Relaxed structures from a DFT study of interstitial H near the interface of SiO2 on the polar faces of Al0.25Ga0.75N

They can include metastable forms and reference structures, such as a clean host or a free molecule. Learned potentials proposed many of the starting structures, and made any amorphous part.

A periodic cell (Al40Ga118H13N150O146Si66, charge -1), relaxed in HSE06:
533
Lattice="11.0371 11.4701 0 -11.9201 11.4701 0 0.8757 -0.6175 24.9292" pbc="T T T"
N -2.987 7.181 0.498
N -9.179 8.838 0.459
N 2.311 8.832 0.459
N -3.42 18.655 0.468
N -6.853 11.066 0.607
N 4.63 11.051 0.603
N -2.077 4.159 0.694
N 3.276 5.703 0.681
N 0.162 6.44 0.711
N -6.058 7.934 0.704
N 5.427 7.929 0.667
N -2.501 15.61 0.654
N -5.678 16.365 0.716
N 2.852 17.183 0.734
N -0.285 17.913 0.718
N 7.793 10.344 0.825
N 5.796 16.363 0.758
N -1.104 1.137 0.935
N 1.033 3.39 0.858
N -0.716 9.562 0.857
N -3.695 10.326 0.862
N -10.034 11.883 0.883
N 1.448 11.877 0.885
N -1.545 12.601 0.939
N -4.7 13.386 0.892
N 6.783 13.377 0.877
N 0.6 14.856 0.861
N -1.164 21.032 0.854
N -7.771 14.169 0.972
N 3.696 14.155 0.969
Ga -1.181 7.71 1.239
Ga -7.388 9.304 1.231
Ga -3.878 16.868 1.218
Ga -0.323 4.696 1.348
Ga -3.451 5.409 1.259
Al 5 6.164 1.344
Ga 1.927 7.025 1.269
Ga -4.261 8.516 1.319
Ga 7.224 8.528 1.282
Ga 4.116 9.278 1.255
Al -10.427 10.063 1.296
Al 1.065 10.055 1.296
Ga -8.169 12.327 1.333
Ga 3.314 12.304 1.334
Ga -0.766 16.161 1.343
Ga 1.473 18.5 1.28
Ga -1.639 19.178 1.26
Ga -2.466 2.393 1.415
Ga 2.791 3.972 1.427
Al -1.987 10.854 1.446
Al 9.489 10.857 1.441
Ga -5.126 11.568 1.37
Ga 6.356 11.554 1.361
Ga -2.906 13.866 1.413
Ga 2.35 15.436 1.438
Al 4.575 17.643 1.388
Al 0.594 1.653 1.469
Al 0.156 13.118 1.47
Ga 5.469 14.639 1.512
Ga -6.001 14.677 1.543
N -3.447 5.454 3.247
N 4.91 6.185 3.197
N -1.21 7.72 3.217
N 7.184 8.559 3.192
N -7.374 9.232 3.23
N 4.142 9.19 3.246
N 1.115 9.974 3.212
N -3.824 16.87 3.164
N -1.668 19.184 3.23
N 0.66 21.453 3.21
N 0.625 1.643 3.33
N -0.315 4.69 3.292
N 1.951 7.011 3.256
N -4.322 8.49 3.265
N -2.029 10.789 3.317
N 9.454 10.806 3.312
N -5.145 11.572 3.317
N 6.332 11.573 3.308
N -8.188 12.337 3.301
N 3.296 12.312 3.301
N 0.192 13.107 3.331
N -0.733 16.153 3.287
N 4.563 17.692 3.286
N 1.528 18.483 3.264
N 2.79 3.987 3.361
N -2.937 13.862 3.355
N 8.532 13.879 3.357
N -5.996 14.735 3.448
N 5.468 14.681 3.422
N 2.374 15.463 3.37
Ga 1.027 3.434 3.948
Ga -2.09 4.212 3.927
Al 3.243 5.742 3.893
Ga 0.16 6.482 3.876
Ga -2.968 7.226 3.896
Al 5.533 7.866 3.914
Al -6.058 7.993 3.869
Al 2.412 8.745 3.886
Ga -0.688 9.497 3.862
Ga -3.819 10.284 3.918
Ga 7.664 10.285 3.902
Ga -6.904 11.029 3.924
Ga 4.585 10.984 3.922
Ga -9.967 11.801 3.879
Ga 1.517 11.789 3.881
Ga -1.593 12.59 3.931
Ga 9.884 12.594 3.931
Ga 0.594 14.904 3.948
Ga -2.518 15.674 3.909
Al 5.876 16.449 3.925
Al 2.817 17.22 3.912
Ga -0.297 17.955 3.875
Ga -3.508 18.661 3.91
Al 1.939 20.229 3.886
Ga -1.151 20.957 3.862
Ga 6.767 13.345 3.973
Ga -4.717 13.377 3.975
Ga 3.685 14.116 3.951
Ga -7.778 14.153 3.952
Al -5.571 16.596 3.963
H 6.712 6.716 4.544
N 3.229 5.754 5.808
N -2.958 7.245 5.849
N -6.064 8.026 5.781
N 5.38 8.052 5.84
N 2.394 8.739 5.819
N -0.708 9.511 5.812
N -9.984 11.809 5.826
N 1.495 11.809 5.828
N 5.883 16.444 5.82
N 2.793 17.226 5.816
N 1.963 20.208 5.815
N -1.142 20.985 5.814
N 0.991 3.443 5.881
N -2.04 4.215 5.875
N 0.183 6.451 5.853
N -3.856 10.305 5.876
N 7.62 10.306 5.869
N -6.882 11.006 5.891
N 4.593 11.014 5.893
N -1.602 12.581 5.867
N 9.875 12.582 5.867
N -4.728 13.3 5.912
N 6.748 13.31 5.909
N -7.814 14.112 5.895
N 3.672 14.121 5.891
N 0.553 14.913 5.88
N -2.482 15.685 5.866
N -5.611 16.394 5.881
N -0.249 17.919 5.854
N -3.365 18.724 5.884
Al -0.297 4.695 6.45
Al 1.93 6.98 6.418
Al -7.337 9.253 6.447
Ga 1.052 10.029 6.448
Ga -2.049 10.781 6.443
Ga 9.425 10.775 6.439
Ga -2.942 13.872 6.45
Al -0.743 16.167 6.446
Al 1.485 18.45 6.419
Ga 0.611 21.502 6.447
Ga 0.614 1.622 6.466
Ga 2.782 3.961 6.451
Ga -3.4 5.464 6.514
Ga 5.018 6.247 6.505
Ga -1.176 7.742 6.455
Ga -4.305 8.506 6.493
Ga 7.169 8.494 6.494
Al 4.126 9.266 6.464
Al -5.154 11.554 6.481
Al 6.322 11.551 6.478
Ga -8.226 12.31 6.475
Ga 3.257 12.312 6.475
Ga 0.173 13.092 6.466
Ga 8.539 13.866 6.453
Ga -6.03 14.637 6.505
Ga 5.454 14.657 6.486
Ga 2.337 15.429 6.452
Ga -3.852 16.939 6.515
Ga 4.569 17.718 6.498
Ga -1.608 19.215 6.462
N -0.299 4.665 8.336
N 1.927 6.959 8.328
N -0.739 16.135 8.334
N 1.49 18.429 8.326
N 0.646 1.576 8.412
N 2.807 3.917 8.391
N -1.206 7.768 8.403
N -7.301 9.228 8.363
N 4.167 9.239 8.382
N 1.059 10.092 8.418
N -2.044 10.766 8.382
N 9.435 10.766 8.381
N -5.161 11.572 8.38
N 6.316 11.577 8.379
N -8.252 12.35 8.436
N 3.227 12.356 8.435
N 0.204 13.047 8.412
N -2.945 13.854 8.374
N 8.533 13.855 8.374
N 5.422 14.698 8.443
N 2.367 15.389 8.389
N -1.637 19.241 8.415
N 0.623 21.562 8.417
N -3.445 5.442 8.468
N 5.056 6.243 8.511
N -4.347 8.479 8.46
N 7.132 8.481 8.47
N -6.06 14.682 8.465
N -3.885 16.911 8.478
N 4.619 17.715 8.494
Ga 0.115 6.46 8.928
Ga 2.375 8.76 8.912
Al -7.808 14.143 8.941
Al 3.673 14.147 8.934
Ga -0.326 17.929 8.931
Ga 1.939 20.23 8.904
Ga 1.031 3.389 9.027
Ga -2.065 4.163 9.011
Ga 3.277 5.68 9.028
Ga -3.824 10.28 8.994
Ga 7.654 10.278 8.994
Ga -6.918 11.038 9.015
Ga 4.559 11.042 9.02
Al -9.97 11.836 9.032
Al 1.508 11.837 9.031
Ga -1.615 12.572 8.961
Ga 9.864 12.569 8.961
Ga -4.713 13.375 9.021
Ga 6.764 13.377 9.014
Ga 0.588 14.86 9.026
Ga -2.508 15.635 9.012
Ga 2.836 17.152 9.023
Ga -2.968 7.237 9.099
Al -6.057 8.005 9.145
Al 5.418 8.007 9.145
Ga -0.707 9.535 9.063
Al -5.603 16.416 9.131
Al 5.877 16.42 9.132
Ga -3.408 18.708 9.098
Ga -1.147 21.005 9.063
N -7.843 14.189 10.782
N 3.642 14.192 10.774
N 1.915 20.157 10.843
N -2.049 4.103 10.924
N 0.15 6.484 10.853
N 2.352 8.685 10.851
N -3.789 10.288 10.914
N 7.689 10.291 10.915
N -1.624 12.584 10.867
N 9.854 12.585 10.866
N -2.487 15.571 10.925
N -0.286 17.952 10.857
N 0.987 3.306 10.975
N 3.198 5.718 11.017
N -2.948 7.239 11.04
N -6.951 11.017 11.008
N 4.527 11.021 11.013
N -9.939 11.851 10.986
N 1.541 11.852 10.985
N -4.666 13.379 10.971
N 6.811 13.382 10.965
N 0.549 14.776 10.974
N 2.762 17.191 11.009
N -3.388 18.71 11.044
N -6.137 8.076 11.139
N 5.339 8.078 11.144
N -0.659 9.575 11.064
N -5.609 16.397 11.1
N 5.871 16.4 11.096
N -1.101 21.046 11.065
Al 1.871 6.949 11.159
Al 1.433 18.421 11.154
Al 0.542 1.537 11.542
Ga -0.284 4.67 11.511
Ga -10.315 10.043 11.534
Ga 1.165 10.045 11.543
Ga -2.05 10.83 11.521
Ga 9.427 10.83 11.521
Ga -5.131 11.58 11.513
Ga 6.348 11.582 11.513
Ga -8.131 12.457 11.466
Ga 3.348 12.461 11.464
Al 0.102 13.007 11.542
Al -2.9 13.836 11.543
Al 8.577 13.836 11.539
Ga -0.724 16.139 11.512
Ga 2.741 3.887 11.647
Ga -6.102 14.547 11.571
Ga 5.378 14.549 11.571
Ga 2.303 15.36 11.641
Ga -3.32 5.404 11.657
Ga -1.15 7.734 11.726
Ga -4.262 8.54 11.677
Ga 7.215 8.54 11.675
Al -7.54 9.329 11.652
Al 3.938 9.33 11.651
Ga -3.761 16.873 11.656
Ga -1.591 19.203 11.727
Ga 4.97 6.215 11.792
Ga 4.529 17.685 11.792
O -6.831 13.473 13.037
O 4.65 13.481 13.034
O -8.763 9.704 13.108
O 2.699 9.716 13.111
O 0.232 0.949 13.159
H 2.785 3.774 13.172
O -0.101 5.147 13.247
H -0.94 7.849 13.245
O -0.207 12.417 13.159
O -2.604 13.604 13.234
O 8.872 13.606 13.232
H 2.357 15.253 13.165
H -1.371 19.318 13.245
O -4.987 11.392 13.283
O 6.493 11.402 13.283
O -0.538 16.608 13.25
O -2.786 5.257 13.375
O -3.949 8.917 13.445
O 7.526 8.922 13.443
O -3.224 16.721 13.373
O 4.973 6.06 13.624
O 4.533 17.531 13.624
O -2.396 11.043 13.719
O 9.08 11.045 13.722
Si -1.621 12.551 13.938
Si 9.855 12.553 13.937
Si -3.977 10.409 14.027
Si 7.498 10.413 14.027
Si -1.397 5.239 14.181
Si -1.836 16.704 14.181
Si -6.704 13.748 14.643
Si 4.774 13.75 14.642
O 3.276 7.697 14.676
Si -8.46 9.274 14.69
Si 3.008 9.276 14.69
O 2.842 19.164 14.69
O -5.535 14.892 14.788
O 5.942 14.894 14.793
O -7.086 10.054 14.94
O 4.384 10.056 14.938
Si 4.144 6.354 14.969
Si 3.707 17.82 14.973
O 3.297 14.177 15.148
O -1.306 4.005 15.217
O 3.005 5.221 15.238
O -1.387 6.549 15.171
O -8.177 14.18 15.156
O -1.747 15.472 15.22
O 2.568 16.687 15.24
O -1.827 18.016 15.168
O -0.845 1.46 15.47
O -1.282 12.927 15.471
O -4.546 10.478 15.551
O 6.924 10.478 15.55
O -6.292 12.492 15.56
O 5.184 12.493 15.557
O 1.165 3.226 15.677
O 0.724 14.697 15.688
Si 2.696 3.743 15.82
O -9.602 9.556 15.802
O 1.874 9.551 15.813
Si 2.257 15.209 15.821
O -3.719 5.58 15.906
Si -6.087 10.925 15.859
Si 5.384 10.926 15.858
O -4.165 17.054 15.898
Si -0.4 2.947 15.996
Si -0.843 14.416 16
Si -4.79 15.541 16.078
Si 6.692 15.537 16.083
O -6.416 6.548 16.339
O 5.055 6.559 16.336
Si -2.526 6.66 16.292
Si -2.969 18.131 16.284
O -2.838 8.255 16.532
O 8.642 8.257 16.52
O -1.002 21.124 16.645
O -0.563 9.651 16.658
O -3.77 14.479 16.739
O 7.714 14.472 16.739
Si 0.967 9.393 17.163
O -5.978 15.729 17.167
O 5.51 15.722 17.178
Si 0.528 20.866 17.151
Si 9.473 9.387 17.349
O 2.969 3.792 17.39
Si -2.009 9.385 17.361
O -6.551 10.582 17.36
O 4.917 10.586 17.358
O 2.547 15.252 17.389
O -0.839 3.045 17.564
O -2.874 10.732 17.642
O 8.607 10.733 17.632
O -1.286 14.513 17.567
Si 5.596 5.755 17.671
O -2.004 6.171 17.745
Si 5.161 17.219 17.677
O -2.451 17.642 17.737
O 1.078 7.939 17.918
O 0.642 19.411 17.904
Si -2.39 2.957 18.073
Si -2.838 14.431 18.073
O -10.039 10.54 18.218
O 1.436 10.539 18.229
O -4.549 6.268 18.502
O 6.925 6.272 18.496
Si 3.13 4.609 18.75
O 4.39 5.631 18.729
Si 2.694 16.075 18.747
O 3.956 17.095 18.734
O -2.04 20.379 18.844
Si -3.036 5.769 18.926
O -1.605 8.907 18.857
Si -6.533 11.017 18.914
Si 4.944 11.02 18.914
O -3.033 13.054 18.871
O 8.457 13.05 18.871
Si -3.483 17.244 18.921
O 1.83 5.543 18.978
Si -3.441 11.506 18.971
Si 8.039 11.504 18.963
O 1.393 17.012 18.955
O -2.876 4.157 19.063
O -7.42 12.364 19.11
O 4.056 12.365 19.119
O -3.323 15.632 19.062
O -5.01 11.402 19.201
O 6.469 11.409 19.188
Si 1.387 7.068 19.28
Si 0.948 18.536 19.262
Si -10.229 11.094 19.744
O 3.395 3.426 19.805
O -7.027 9.734 19.792
O 4.457 9.734 19.792
Si 1.252 11.093 19.755
O 2.945 14.898 19.81
O 2.113 1.168 19.954
O 2.618 7.811 20.009
O 1.668 12.64 19.962
O 2.178 19.276 19.998
Si -8.328 13.32 20.074
Si 3.148 13.322 20.081
Si -1.517 9.839 20.189
Si 9.966 9.84 20.176
O -0.279 10.863 20.174
O 11.194 10.876 20.153
O -2.559 6.487 20.285
O 0.105 6.894 20.277
O -2.805 10.788 20.276
O 8.669 10.778 20.267
O -3.002 17.968 20.274
O -0.334 18.356 20.256
Si -8.208 9.1 20.713
Si 3.278 9.104 20.719
O -9.342 10.248 20.79
O 2.149 10.256 20.799
Si -1.722 18.595 21.046
Si -1.288 7.125 21.061
O -1.43 8.717 21.325
O -1.849 20.188 21.309
O -7.58 13.35 21.498
O 3.901 13.36 21.503
O -6.135 11.214 22.113
O 5.345 11.219 22.109
O -7.843 8.652 22.235
O 3.643 8.657 22.239
O -1.388 6.469 22.568
Si -6.677 12.631 22.605
Si 4.805 12.634 22.606
O -1.818 17.94 22.551
O 6.154 8.639 23.148
O 5.365 4.208 23.196
O -5.338 8.643 23.187
O 4.918 15.682 23.237
O -0.006 4.3 23.295
O 2.761 4.713 23.295
O 1.57 7.317 23.264
O -1.679 13.384 23.344
O -0.44 15.766 23.264
O 1.125 18.785 23.26
O -1.259 1.933 23.385
O -2.699 4.108 23.399
O -4.081 6.265 23.412
O 7.414 6.271 23.382
O -5.487 13.415 23.374
O 5.994 13.424 23.375
O -3.133 15.546 23.361
O 2.321 16.181 23.359
O 1.56 0.878 23.521
O 4.684 6.616 23.53
Ga 6.026 10.37 23.541
O 1.12 12.336 23.524
O -2.749 8.337 23.583
Si 2.721 8.375 23.567
O 8.745 8.352 23.553
O -1.138 10.346 23.646
Ga -5.455 10.383 23.553
O 10.344 10.369 23.605
O -3.711 10.91 23.593
O 7.764 10.919 23.562
O 4.236 18.091 23.565
Si 2.269 19.849 23.562
Ga 1.209 5.572 23.688
Si -2.525 6.753 23.69
O -9.445 9.869 23.682
O 2.037 9.863 23.686
O 3.692 12.137 23.749
Ga -4.898 15.19 23.721
Ga 6.577 15.194 23.739
Ga 0.753 17.044 23.696
Si -2.956 18.238 23.669
Si -1.267 3.473 23.808
Si 4.208 5.078 23.817
Si 6.157 7.24 23.83
O -7.789 12.138 23.75
Si -1.697 14.925 23.773
Ga -0.188 0.603 23.888
Si -5.329 7.242 23.86
Ga -0.628 12.06 23.892
Si 3.768 16.554 23.865
Si -2.611 9.86 24.025
Si 8.874 9.878 23.994
Si -9.191 11.418 24.057
Si 2.292 11.411 24.059
H 1.932 2.746 24.764
H 0.109 9.044 24.768
H -3.876 12.748 24.799
H 7.621 12.727 24.783
H 1.505 14.214 24.767
H -0.341 20.503 24.764
H -6.782 13.586 24.891
H 4.663 13.569 24.886
